Relaxed structures: WSe2 on WSeS

In the stack, the two sheets are strained by up to about 3% to share a cell.

The stack (S7Se21W14), relaxed in r2SCAN+rVV10:
42
Lattice="8.655 0 0 -4.3275 7.4954 0 0 0 24.055" pbc="T T F"
Se 3.709 0.714 7.012
Se 0.618 1.785 7.011
Se 6.182 2.856 7.012
Se 3.091 3.926 7.012
Se 0 4.997 7.012
Se -3.091 6.068 7.011
Se 2.473 7.138 7.011
W -0.001 0 8.7
W 5.564 1.071 8.701
W 2.472 2.142 8.701
W -0.619 3.212 8.7
W 4.946 4.283 8.7
W 1.855 5.353 8.7
W -1.236 6.426 8.7
S 3.708 0.716 10.221
S 0.615 1.786 10.218
S 6.184 2.856 10.222
S 3.092 3.925 10.22
S 0.001 4.997 10.221
S -3.088 6.069 10.213
S 2.471 7.134 10.218
Se 7.111 0.531 13.709
Se 1.55 1.597 13.709
Se 4.637 2.668 13.706
Se -0.927 3.738 13.707
Se 2.163 4.812 13.707
Se 5.254 5.879 13.714
Se -0.308 6.95 13.706
W 0.31 0.171 15.389
W 3.402 1.24 15.389
W 6.492 2.312 15.388
W 0.928 3.382 15.387
W 4.018 4.452 15.389
W -1.544 5.524 15.388
W 1.546 6.595 15.388
Se 7.11 0.527 17.068
Se 1.546 1.598 17.068
Se 4.638 2.669 17.068
Se -0.927 3.739 17.067
Se 2.164 4.81 17.067
Se 5.255 5.881 17.068
Se -0.308 6.951 17.067
